Relaxed point defects in Pd5B (P21/c)

Each is one defect in a periodic cell, named by the atoms that it adds and removes. Nearby atoms may have rearranged, and its site needn't be the most stable one. Unless it was free, the lattice is the bulk crystal's, which may come from another functional.

One interstitial C atom (B8CPd40), relaxed in PBEsol with the lattice free:
49
Lattice="-6.2914 -0.0074 6.4074 -12.6432 -0.0262 0.0193 6.3049 -8.0891 -0.0167" pbc="T T T"
Pd 2.178 -7.081 0.234
Pd -4.124 -7.086 0.267
Pd -10.405 -3.06 0.32
Pd -4.063 -3.047 0.283
C -10.44 -1.025 0.257
Pd -5.999 -5.098 0.967
Pd 0.315 -5.128 0.96
B 0.258 -3.078 1.043
B -5.974 -2.988 1.007
Pd -12.321 -0.997 0.992
Pd -6.01 -0.952 0.958
Pd -7.86 -7.09 1.575
Pd -1.549 -7.075 1.579
Pd -7.924 -3.061 1.634
Pd -1.657 -3.047 1.635
B 2.813 -7.013 2.151
Pd -9.796 -5.011 2.23
Pd -3.491 -4.963 2.236
Pd -3.501 -1.041 2.183
B -3.476 -6.962 2.264
Pd -9.806 -1.023 2.263
Pd -5.415 -7.053 2.904
Pd 0.896 -7.086 2.875
Pd -5.358 -3.046 2.941
Pd -11.674 -3.093 2.956
Pd -7.284 -5.071 3.448
Pd -0.966 -5.074 3.445
Pd -13.451 -1.039 3.496
Pd -7.21 -1.03 3.498
Pd -9.119 -7.089 4.144
B -15.356 -1.107 4.095
Pd -2.817 -7.079 4.208
Pd -9.161 -3.127 4.155
Pd -2.816 -3.104 4.152
B -9.071 -1.108 4.321
Pd -11.009 -5.108 4.772
Pd -4.69 -5.061 4.777
Pd -11.054 -1.039 4.84
Pd -4.748 -1.034 4.763
Pd -6.614 -7.171 5.423
Pd -0.32 -7.149 5.41
B -12.972 -5.147 5.387
B -6.658 -5.138 5.368
Pd -12.939 -3.042 5.423
Pd -6.66 -3.038 5.435
Pd -8.577 -5.082 6.086
Pd -2.251 -5.068 6.083
Pd -14.786 -1.036 6.115
Pd -8.468 -1.025 6.208
